Relaxed structures: amorphous Al0.5Si0.5O0.39N0.91 on 4H-SiC

The learned potential PET-MAD made the insulator by melting and quenching. DFT then relaxed each cell, the stacks only partly.

A periodic stack with two interfaces, and hydrogen caps where the channel is cut (Al27C120H24N55O24Si147), relaxed in r2SCAN:
397
Lattice="9.2284 5.328 0 -9.2284 5.328 0 0 0 44.9542" pbc="T T T"
Si -0.017 0.018 0.04
Si -1.574 2.639 0.012
Si 1.558 2.705 0.042
Si 4.644 2.684 0.031
Si 6.082 5.293 0.029
Si 3.05 5.428 0.049
Si 1.504 8.026 0.029
C -4.619 4.494 0.547
C 0.008 1.8 0.618
C 3.086 1.8 0.611
C -1.545 4.426 0.582
C 7.675 4.446 0.633
C -7.706 4.474 0.633
C 1.539 4.457 0.628
C -3.056 7.095 0.587
C 0.01 7.06 0.622
C 6.114 7.1 0.618
C 4.565 4.453 0.657
C 3.068 7.18 0.678
Si 0.003 1.779 2.52
Si 3.08 1.778 2.511
Si -7.691 4.445 2.517
Si -1.54 4.441 2.488
Si 1.535 4.444 2.518
Si 4.606 4.443 2.529
Si -4.613 4.454 2.475
Si -3.068 7.094 2.491
Si 0.004 7.087 2.503
Si 3.076 7.121 2.534
Si 6.142 7.104 2.51
Si -1.539 9.765 2.516
C -1.538 0.888 3.142
C 1.538 0.888 3.142
C -6.152 3.552 3.142
C -3.076 3.552 3.142
C 0 3.552 3.142
C 3.076 3.552 3.142
C 6.152 3.552 3.142
C -4.614 6.216 3.142
C -1.538 6.216 3.142
C 1.538 6.216 3.142
C 4.614 6.216 3.142
C 0 8.88 3.142
Si -1.538 0.888 5.036
Si 1.538 0.888 5.036
Si -6.152 3.552 5.036
Si -3.076 3.552 5.036
Si 0 3.552 5.036
Si 3.076 3.552 5.036
Si 6.152 3.552 5.036
Si -4.614 6.216 5.036
Si -1.538 6.216 5.036
Si 1.538 6.216 5.036
Si 4.614 6.216 5.036
Si 0 8.88 5.036
C -3.076 1.776 5.666
C 0 1.776 5.666
C 3.076 1.776 5.666
C -7.69 4.44 5.666
C -4.614 4.44 5.666
C -1.538 4.44 5.666
C 1.538 4.44 5.666
C 4.614 4.44 5.666
C 7.69 4.44 5.666
C -3.076 7.104 5.666
C 0 7.104 5.666
C 3.076 7.104 5.666
Si -3.076 1.776 7.554
Si 0 1.776 7.554
Si 3.076 1.776 7.554
Si -7.69 4.44 7.554
Si -4.614 4.44 7.554
Si -1.538 4.44 7.554
Si 1.538 4.44 7.554
Si 4.614 4.44 7.554
Si 7.69 4.44 7.554
Si -3.076 7.104 7.554
Si 0 7.104 7.554
Si 3.076 7.104 7.554
C 0 0 8.178
C -4.614 2.664 8.178
C -1.538 2.664 8.178
C 1.538 2.664 8.178
C 4.614 2.664 8.178
C -6.152 5.328 8.178
C -3.076 5.328 8.178
C 0 5.328 8.178
C 3.076 5.328 8.178
C 6.152 5.328 8.178
C -1.538 7.992 8.178
C 1.538 7.992 8.178
Si 0 0 10.071
Si -4.614 2.664 10.071
Si -1.538 2.664 10.071
Si 1.538 2.664 10.071
Si 4.614 2.664 10.071
Si -6.152 5.328 10.071
Si -3.076 5.328 10.071
Si 0 5.328 10.071
Si 3.076 5.328 10.071
Si 6.152 5.328 10.071
Si -1.538 7.992 10.071
Si 1.538 7.992 10.071
C -3.076 1.776 10.702
C 0 1.776 10.702
C 3.076 1.776 10.702
C -7.69 4.44 10.702
C -4.614 4.44 10.702
C -1.538 4.44 10.702
C 1.538 4.44 10.702
C 4.614 4.44 10.702
C 7.69 4.44 10.702
C -3.076 7.104 10.702
C 0 7.104 10.702
C 3.076 7.104 10.702
H -3.076 1.776 11.772
H 0 1.776 11.772
H 3.076 1.776 11.772
H -7.69 4.44 11.772
H -4.614 4.44 11.772
H -1.538 4.44 11.772
H 1.538 4.44 11.772
H 4.614 4.44 11.772
H 7.69 4.44 11.772
H -3.076 7.104 11.772
H 0 7.104 11.772
H 3.076 7.104 11.772
H -3.076 1.776 15.632
H 0 1.776 15.632
H 3.076 1.776 15.632
H -7.69 4.44 15.632
H -4.614 4.44 15.632
H -1.538 4.44 15.632
H 1.538 4.44 15.632
H 4.614 4.44 15.632
H 7.69 4.44 15.632
H -3.076 7.104 15.632
H 0 7.104 15.632
H 3.076 7.104 15.632
C -3.076 1.776 16.702
C 0 1.776 16.702
C 3.076 1.776 16.702
C -7.69 4.44 16.702
C -4.614 4.44 16.702
C -1.538 4.44 16.702
C 1.538 4.44 16.702
C 4.614 4.44 16.702
C 7.69 4.44 16.702
C -3.076 7.104 16.702
C 0 7.104 16.702
C 3.076 7.104 16.702
Si 0 0 17.333
Si -4.614 2.664 17.333
Si -1.538 2.664 17.333
Si 1.538 2.664 17.333
Si 4.614 2.664 17.333
Si -6.152 5.328 17.333
Si -3.076 5.328 17.333
Si 0 5.328 17.333
Si 3.076 5.328 17.333
Si 6.152 5.328 17.333
Si -1.538 7.992 17.333
Si 1.538 7.992 17.333
C 0 0 19.227
C -4.614 2.664 19.227
C -1.538 2.664 19.227
C 1.538 2.664 19.227
C 4.614 2.664 19.227
C -6.152 5.328 19.227
C -3.076 5.328 19.227
C 0 5.328 19.227
C 3.076 5.328 19.227
C 6.152 5.328 19.227
C -1.538 7.992 19.227
C 1.538 7.992 19.227
Si -3.076 1.776 19.85
Si 0 1.776 19.85
Si 3.076 1.776 19.85
Si -7.69 4.44 19.85
Si -4.614 4.44 19.85
Si -1.538 4.44 19.85
Si 1.538 4.44 19.85
Si 4.614 4.44 19.85
Si 7.69 4.44 19.85
Si -3.076 7.104 19.85
Si 0 7.104 19.85
Si 3.076 7.104 19.85
C -3.076 1.776 21.738
C 0 1.776 21.738
C 3.076 1.776 21.738
C -7.69 4.44 21.738
C -4.614 4.44 21.738
C -1.538 4.44 21.738
C 1.538 4.44 21.738
C 4.614 4.44 21.738
C 7.69 4.44 21.738
C -3.076 7.104 21.738
C 0 7.104 21.738
C 3.076 7.104 21.738
Si -1.538 0.888 22.369
Si 1.538 0.888 22.369
Si -6.152 3.552 22.369
Si -3.076 3.552 22.369
Si 0 3.552 22.369
Si 3.076 3.552 22.369
Si 6.152 3.552 22.369
Si -4.614 6.216 22.369
Si -1.538 6.216 22.369
Si 1.538 6.216 22.369
Si 4.614 6.216 22.369
Si 0 8.88 22.369
C -1.538 0.888 24.262
C 1.538 0.888 24.262
C -6.152 3.552 24.262
C -3.076 3.552 24.262
C 0 3.552 24.262
C 3.076 3.552 24.262
C 6.152 3.552 24.262
C -4.614 6.216 24.262
C -1.538 6.216 24.262
C 1.538 6.216 24.262
C 4.614 6.216 24.262
C 0 8.88 24.262
Si -0.003 1.764 24.891
Si -7.688 4.441 24.935
Si -4.614 4.446 24.914
Si -1.538 4.43 24.859
Si 1.535 4.425 24.855
Si 4.619 4.428 24.869
Si -6.149 7.094 24.948
Si -3.073 7.102 24.936
Si -0.001 7.111 24.885
Si 3.083 7.104 24.857
Si 6.155 7.099 24.871
Si -1.543 9.759 24.907
C -1.528 4.403 26.73
C 1.529 4.39 26.705
C 4.62 4.401 26.735
C 3.104 7.086 26.706
C -0.012 1.73 26.776
C -4.596 4.443 26.82
C 0.003 7.098 26.767
C 6.164 7.086 26.753
C -1.567 9.735 26.8
C -6.143 7.077 26.915
C -3.055 7.082 26.893
C 1.539 9.754 26.872
Si -1.535 2.632 27.345
Si 0.011 5.301 27.281
Si 3.068 5.286 27.254
Si -3.019 5.282 27.436
Si 6.115 5.316 27.395
Si 1.566 7.94 27.376
Si 4.634 7.977 27.366
Si 1.502 2.628 27.452
Si 4.628 2.672 27.501
Si -1.496 7.987 27.52
Si -0.059 10.614 27.472
Si -6.131 5.28 27.599
N 2.955 5.183 28.965
N 0.06 5.266 29.009
O 1.259 2.523 29.059
N -4.544 2.675 29.11
O -2.656 5.182 29.079
N 5.8 5.506 29.113
N 1.764 7.699 29.086
N -1.623 2.684 29.185
N 8.915 5.352 29.185
N 4.686 2.92 29.26
N -1.426 8.104 29.272
N -6.024 5.039 29.353
Si 1.57 5.989 29.571
Si -1.304 4.45 29.715
Si 4.365 4.606 29.714
Si 6.025 7.136 29.758
Si 3.166 8.597 29.803
Al -0.031 1.679 29.877
Si -0.695 9.36 30.2
Al -2.968 7.948 30.259
Al -5.455 6.385 30.607
N 1.529 5.836 31.234
O -3.669 6.654 31.216
O 2.696 2.209 31.416
N -1.036 4.296 31.39
N 4.33 4.854 31.409
N 3.121 8.031 31.38
N 0.533 9.282 31.397
N 6.274 6.958 31.46
N -2.272 9.339 31.48
N -0.043 1.541 31.786
Si 5.834 5.383 31.99
Al 1.357 7.67 31.974
Si 0.239 5.141 32.152
O -5.354 5.279 32.19
Al -1.667 2.724 32.385
Al 2.826 5.035 32.408
Si 1.467 2.219 32.459
Al -4.983 3.469 32.492
Si -8.876 5.226 32.557
Al -3.562 5.869 32.809
N 1.262 3.881 33.007
N -3.257 3.989 33.051
N 0.182 6.574 33.13
Si -2.11 9.027 33.226
N -7.588 6.076 33.449
N 6.055 5.044 33.71
Si -6.126 5.274 33.732
N -0.599 9.72 33.704
N -2.639 7.396 33.851
N -6.105 3.632 34.032
N 2.868 5.76 34.135
N -1.513 2.457 34.315
O -4.756 6.009 34.395
O 4.091 3.087 34.479
Si -2.956 3.358 34.594
Al -0.863 6.817 34.614
Al 1.133 4.948 34.665
Al 3.29 7.4 34.911
Si -4.023 7.404 35.019
O 5.246 7.357 35.01
Al 3.61 4.507 35.299
Si 5.982 5.789 35.293
N -0.521 5.177 35.364
Al -0.552 9.653 35.479
Si -0.848 1.989 35.811
O -3.023 4.417 35.826
O 0.743 1.829 36.003
O 2.047 4.045 36.032
N -0.707 8.01 35.974
N 7.62 5.737 36.193
N 4.896 5.133 36.372
O 2.456 7.27 36.403
Si -1.534 4.633 36.586
N -3.589 7.423 36.658
Si 1.701 2.734 37.001
O -1.31 3.032 36.977
O 3.018 1.777 37.149
Al -1.813 7.539 37.314
Si -4.769 7.306 37.914
Si 2.464 7.517 37.949
N -1.512 5.561 38.021
Si 7.71 5.365 38.058
Al 4.782 5.157 38.193
O -6.012 3.551 38.333
N 1.184 3.288 38.514
N -1.545 8.934 38.558
N -0.247 0.8 38.749
O 4.142 3.475 38.732
O 3.382 6.206 38.73
N 6.291 5.976 38.834
N -4.356 6.098 39.03
N 1.153 7.114 38.953
Al -4.926 4.417 39.281
Al -0.079 4.794 39.457
Si 0.463 2.049 39.568
Al -2.647 5.58 39.557
Al -0.367 7.801 39.731
Al -2.386 2.146 39.915
Al 2.697 3.359 40.034
Si 2.231 6.302 40.011
N -0.79 3.169 40.33
N -3.531 3.758 40.328
Al 7.411 4.486 40.323
N -1.2 6.207 40.523
N 1.55 4.885 40.56
N 1.755 1.824 40.686
O 6.093 3.625 41.044
N -0.195 9.097 40.952
O 7.332 6.149 41.125
O 2.966 7.262 41.08
O 3.638 3.986 41.523
Al -0.817 3.627 42.181
Al -3.793 3.918 42.213
Si 5.146 3.951 42.277
Al 1.654 1.155 42.37
Al 1.905 4.534 42.401
Al -1.411 6.302 42.382
Si 0.03 8.887 42.572
Si 7.488 6.077 42.729
Si 2.946 7.333 42.717
N 0.016 5.042 43.063
N -2.863 5.235 43.052
N -1.64 2.391 43.228
N -4.837 2.796 43.192
N 6.081 5.194 43.236
N 9.113 5.344 43.181
N -1.263 7.942 43.243
N 1.506 8.166 43.227
O 1.574 2.785 43.281
O -6.384 5.569 43.259
N 2.893 5.732 43.34
O 4.785 2.794 43.365
Si -3.051 5.327 44.813
Si -4.641 2.713 44.926
Si 0.005 5.269 44.852
Si -6.188 5.373 44.882
Si -1.504 7.981 44.935

A periodic stack with two interfaces, and hydrogen caps where the channel is cut (Al27C120H24N55O24Si147), relaxed in r2SCAN:
397
Lattice="9.2284 5.328 0 -9.2284 5.328 0 0 0 44.92" pbc="T T T"
Si 1.521 2.732 0
Si -3.067 5.323 0.046
Si -0.008 5.368 0.025
Si -4.584 7.973 0.013
Si -1.539 2.664 0.08
Si -1.535 8.031 0.054
C -3.088 1.791 0.604
C 0.007 1.788 0.632
C 3.063 1.808 0.61
C 4.61 4.443 0.59
C -7.679 4.459 0.577
C -4.629 4.45 0.574
C 1.533 4.479 0.631
C 7.699 4.477 0.643
C 0.017 7.133 0.64
C 3.068 7.106 0.566
C -1.524 4.442 0.664
C -3.052 7.094 0.67
Si 0 1.774 2.524
Si 3.074 1.782 2.506
Si -7.688 4.441 2.502
Si -4.62 4.439 2.491
Si -1.533 4.439 2.54
Si 1.541 4.447 2.515
Si 4.612 4.441 2.487
Si 7.691 4.451 2.514
Si -3.071 7.101 2.531
Si 0.008 7.108 2.527
Si 3.075 7.101 2.486
Si 6.146 7.104 2.5
C -1.538 0.888 3.142
C 1.538 0.888 3.142
C -6.152 3.552 3.142
C -3.076 3.552 3.142
C 0 3.552 3.142
C 3.076 3.552 3.142
C 6.152 3.552 3.142
C -4.614 6.216 3.142
C -1.538 6.216 3.142
C 1.538 6.216 3.142
C 4.614 6.216 3.142
C 0 8.88 3.142
Si -1.538 0.888 5.036
Si 1.538 0.888 5.036
Si -6.152 3.552 5.036
Si -3.076 3.552 5.036
Si 0 3.552 5.036
Si 3.076 3.552 5.036
Si 6.152 3.552 5.036
Si -4.614 6.216 5.036
Si -1.538 6.216 5.036
Si 1.538 6.216 5.036
Si 4.614 6.216 5.036
Si 0 8.88 5.036
C -3.076 1.776 5.666
C 0 1.776 5.666
C 3.076 1.776 5.666
C -7.69 4.44 5.666
C -4.614 4.44 5.666
C -1.538 4.44 5.666
C 1.538 4.44 5.666
C 4.614 4.44 5.666
C 7.69 4.44 5.666
C -3.076 7.104 5.666
C 0 7.104 5.666
C 3.076 7.104 5.666
Si -3.076 1.776 7.554
Si 0 1.776 7.554
Si 3.076 1.776 7.554
Si -7.69 4.44 7.554
Si -4.614 4.44 7.554
Si -1.538 4.44 7.554
Si 1.538 4.44 7.554
Si 4.614 4.44 7.554
Si 7.69 4.44 7.554
Si -3.076 7.104 7.554
Si 0 7.104 7.554
Si 3.076 7.104 7.554
C 0 0 8.178
C -4.614 2.664 8.178
C -1.538 2.664 8.178
C 1.538 2.664 8.178
C 4.614 2.664 8.178
C -6.152 5.328 8.178
C -3.076 5.328 8.178
C 0 5.328 8.178
C 3.076 5.328 8.178
C 6.152 5.328 8.178
C -1.538 7.992 8.178
C 1.538 7.992 8.178
Si 0 0 10.071
Si -4.614 2.664 10.071
Si -1.538 2.664 10.071
Si 1.538 2.664 10.071
Si 4.614 2.664 10.071
Si -6.152 5.328 10.071
Si -3.076 5.328 10.071
Si 0 5.328 10.071
Si 3.076 5.328 10.071
Si 6.152 5.328 10.071
Si -1.538 7.992 10.071
Si 1.538 7.992 10.071
C -3.076 1.776 10.702
C 0 1.776 10.702
C 3.076 1.776 10.702
C -7.69 4.44 10.702
C -4.614 4.44 10.702
C -1.538 4.44 10.702
C 1.538 4.44 10.702
C 4.614 4.44 10.702
C 7.69 4.44 10.702
C -3.076 7.104 10.702
C 0 7.104 10.702
C 3.076 7.104 10.702
H -3.076 1.776 11.772
H 0 1.776 11.772
H 3.076 1.776 11.772
H -7.69 4.44 11.772
H -4.614 4.44 11.772
H -1.538 4.44 11.772
H 1.538 4.44 11.772
H 4.614 4.44 11.772
H 7.69 4.44 11.772
H -3.076 7.104 11.772
H 0 7.104 11.772
H 3.076 7.104 11.772
H -3.076 1.776 15.632
H 0 1.776 15.632
H 3.076 1.776 15.632
H -7.69 4.44 15.632
H -4.614 4.44 15.632
H -1.538 4.44 15.632
H 1.538 4.44 15.632
H 4.614 4.44 15.632
H 7.69 4.44 15.632
H -3.076 7.104 15.632
H 0 7.104 15.632
H 3.076 7.104 15.632
C -3.076 1.776 16.702
C 0 1.776 16.702
C 3.076 1.776 16.702
C -7.69 4.44 16.702
C -4.614 4.44 16.702
C -1.538 4.44 16.702
C 1.538 4.44 16.702
C 4.614 4.44 16.702
C 7.69 4.44 16.702
C -3.076 7.104 16.702
C 0 7.104 16.702
C 3.076 7.104 16.702
Si 0 0 17.333
Si -4.614 2.664 17.333
Si -1.538 2.664 17.333
Si 1.538 2.664 17.333
Si 4.614 2.664 17.333
Si -6.152 5.328 17.333
Si -3.076 5.328 17.333
Si 0 5.328 17.333
Si 3.076 5.328 17.333
Si 6.152 5.328 17.333
Si -1.538 7.992 17.333
Si 1.538 7.992 17.333
C 0 0 19.227
C -4.614 2.664 19.227
C -1.538 2.664 19.227
C 1.538 2.664 19.227
C 4.614 2.664 19.227
C -6.152 5.328 19.227
C -3.076 5.328 19.227
C 0 5.328 19.227
C 3.076 5.328 19.227
C 6.152 5.328 19.227
C -1.538 7.992 19.227
C 1.538 7.992 19.227
Si -3.076 1.776 19.85
Si 0 1.776 19.85
Si 3.076 1.776 19.85
Si -7.69 4.44 19.85
Si -4.614 4.44 19.85
Si -1.538 4.44 19.85
Si 1.538 4.44 19.85
Si 4.614 4.44 19.85
Si 7.69 4.44 19.85
Si -3.076 7.104 19.85
Si 0 7.104 19.85
Si 3.076 7.104 19.85
C -3.076 1.776 21.738
C 0 1.776 21.738
C 3.076 1.776 21.738
C -7.69 4.44 21.738
C -4.614 4.44 21.738
C -1.538 4.44 21.738
C 1.538 4.44 21.738
C 4.614 4.44 21.738
C 7.69 4.44 21.738
C -3.076 7.104 21.738
C 0 7.104 21.738
C 3.076 7.104 21.738
Si -1.538 0.888 22.369
Si 1.538 0.888 22.369
Si -6.152 3.552 22.369
Si -3.076 3.552 22.369
Si 0 3.552 22.369
Si 3.076 3.552 22.369
Si 6.152 3.552 22.369
Si -4.614 6.216 22.369
Si -1.538 6.216 22.369
Si 1.538 6.216 22.369
Si 4.614 6.216 22.369
Si 0 8.88 22.369
C -1.538 0.888 24.262
C 1.538 0.888 24.262
C -6.152 3.552 24.262
C -3.076 3.552 24.262
C 0 3.552 24.262
C 3.076 3.552 24.262
C 6.152 3.552 24.262
C -4.614 6.216 24.262
C -1.538 6.216 24.262
C 1.538 6.216 24.262
C 4.614 6.216 24.262
C 0 8.88 24.262
Si -0.007 1.772 24.89
Si 3.066 1.779 24.886
Si -4.617 4.423 24.869
Si -1.537 4.437 24.862
Si 1.545 4.436 24.91
Si 4.616 4.442 24.946
Si -3.073 7.106 24.877
Si 0 7.109 24.899
Si 3.074 7.088 24.927
Si 6.147 7.095 24.921
Si -1.533 9.766 24.889
Si 1.538 9.766 24.877
C -4.618 4.388 26.742
C -1.546 4.433 26.746
C 1.541 9.761 26.746
C -0.033 1.761 26.763
C 3.048 1.777 26.767
C 1.541 4.415 26.808
C -3.078 7.091 26.757
C -0.013 7.108 26.806
C 3.061 7.054 26.826
C 6.139 7.074 26.847
C -1.513 9.755 26.755
C 4.635 4.429 26.911
Si -3.099 5.302 27.244
Si -6.152 5.323 27.307
Si -0.003 5.322 27.34
Si 1.481 2.62 27.446
Si -1.557 2.653 27.414
Si -9.213 5.323 27.399
Si -4.629 7.943 27.416
Si -1.561 8.013 27.445
Si 1.541 8 27.421
Si 6.233 5.299 27.469
Si 4.584 7.923 27.495
Si 3.066 5.282 27.602
O 0.091 0.074 29.023
O -1.626 2.884 29.025
N -6.014 5.225 29.04
O -3.155 5.224 29.005
O 6.556 5.245 29.091
N -0.042 5.314 29.119
N -4.577 7.549 29.078
N 1.267 2.674 29.175
N 4.315 7.965 29.199
N -1.501 8.1 29.171
N 1.523 8.138 29.155
N 2.85 5.056 29.32
Si -6.31 3.645 29.673
Si 1.363 4.303 29.668
Al -1.653 4.471 29.705
Si -4.574 5.917 29.711
Al 0.037 7.237 29.796
Si -2.027 9.441 30.125
Al 0.737 1.173 30.177
Si -4.472 8.033 30.676
Si 4.486 7.725 30.897
N 5.73 3.997 31.147
O -3.192 2.213 31.274
O 3.335 3.099 31.34
N -5.671 3.824 31.266
Al 3.304 4.937 31.291
N -4.16 6.434 31.281
N 1.311 4.338 31.442
O -7.258 6.194 31.547
N -0.236 6.712 31.503
N -0.865 9.491 31.457
N -1.552 4.271 31.563
N -0.423 1.583 31.698
O 3.72 6.556 31.693
Si -1.786 2.534 31.935
Si -0.023 5.18 32.047
Al 1.818 2.59 32.174
Al -1.072 7.927 32.489
Al -6.328 4.951 32.581
Si 8.459 5.425 32.595
Si 5.772 4.256 32.925
Al -3.955 6.639 33.096
Si -2.027 4.501 33.316
N 4.141 4.477 33.34
N 6.896 5.49 33.378
N -2.741 8.031 33.459
N -2.006 2.86 33.647
N -0.426 4.95 33.732
O -5.62 6.294 33.716
N -8.705 5.122 33.783
O -3.236 5.293 33.882
N 2.714 8.764 33.91
N 1.667 3.007 34.015
Si 1.084 8.87 33.973
N -0.086 7.721 34.132
Si 2.892 4.352 34.447
Al 3.415 7.129 34.469
Al -0.182 3.154 34.667
Al 6.606 6.767 34.701
N 2.153 5.836 34.773
Al 2.722 1.822 34.975
Al 0.356 6.042 35.008
Al -1.739 7.995 35.151
O -0.905 1.638 35.483
N 4.913 6.836 35.506
Al 0.07 0.186 35.643
N 3.48 3.387 35.919
O -1.105 9.508 35.867
O -7.478 6.254 36.122
O 0.027 4.164 36.161
O -3.14 7.613 36.201
O -0.862 6.675 36.269
Si 5.112 3.297 36.901
Si 4.709 6.136 37.079
N 5.837 4.825 37.207
Al 7.623 4.547 37.538
Si 2.954 3.854 37.557
N 3.125 5.516 37.701
Al 1.331 1.2 37.806
Si -0.085 4.057 37.779
N 0.024 0.021 37.904
Si -1.08 6.694 37.902
O 1.456 3.146 38.085
O 4.988 7.252 38.23
N 4.16 2.905 38.292
N 0.228 5.647 38.461
N -1.012 8.349 38.54
N -1.184 3.151 38.556
O 1.893 8.109 38.652
Al 0.618 9.201 38.867
N -2.387 6.345 38.988
Al 2.133 6.406 38.972
O -6.912 6.365 39.213
O -4.616 3.954 39.699
Si 4.864 7.614 39.78
Si -1.815 7.723 39.984
Al -4.612 7.944 40.049
Si -1.45 2.734 40.145
Al 1.593 2.674 40.131
Al -5.988 5.111 40.089
Al -3.232 5.157 40.102
Al -0.155 5.393 40.329
O 3.487 6.947 40.495
N -2.931 1.97 40.624
N 1.46 4.598 40.651
N -3.023 8.614 40.688
N -4.622 6.157 40.836
N -0.024 2.044 40.859
O -7.478 4.467 40.878
N -0.447 7.141 40.91
N -1.682 4.402 40.957
N 3.085 2.766 41.28
Si 2.203 4.066 42.147
Si -5.353 6.811 42.272
Al 3.132 7.017 42.344
Si -7.662 4.584 42.518
Al 6.115 6.974 42.46
Al -2.987 8.904 42.499
Si 0.057 1.889 42.551
Si -0.241 7.233 42.584
Si -1.566 4.465 42.676
N 1.435 8.103 43.036
N 0.232 0.224 43.126
N 2.859 5.33 43.083
N -6.247 5.483 43.095
N 4.588 7.805 43.1
N -1.465 2.712 43.181
N 1.31 2.908 43.195
N 6.219 5.302 43.156
N -0.265 5.534 43.196
O -2.93 5.082 43.321
N -4.421 7.816 43.252
N -1.478 8.104 43.279
Si 3.063 5.314 44.829
Si 4.602 7.987 44.802
Si -0.002 0.027 44.891
Si 6.155 5.332 44.854
Si -6.141 5.385 44.873
Si 1.539 8.011 44.913
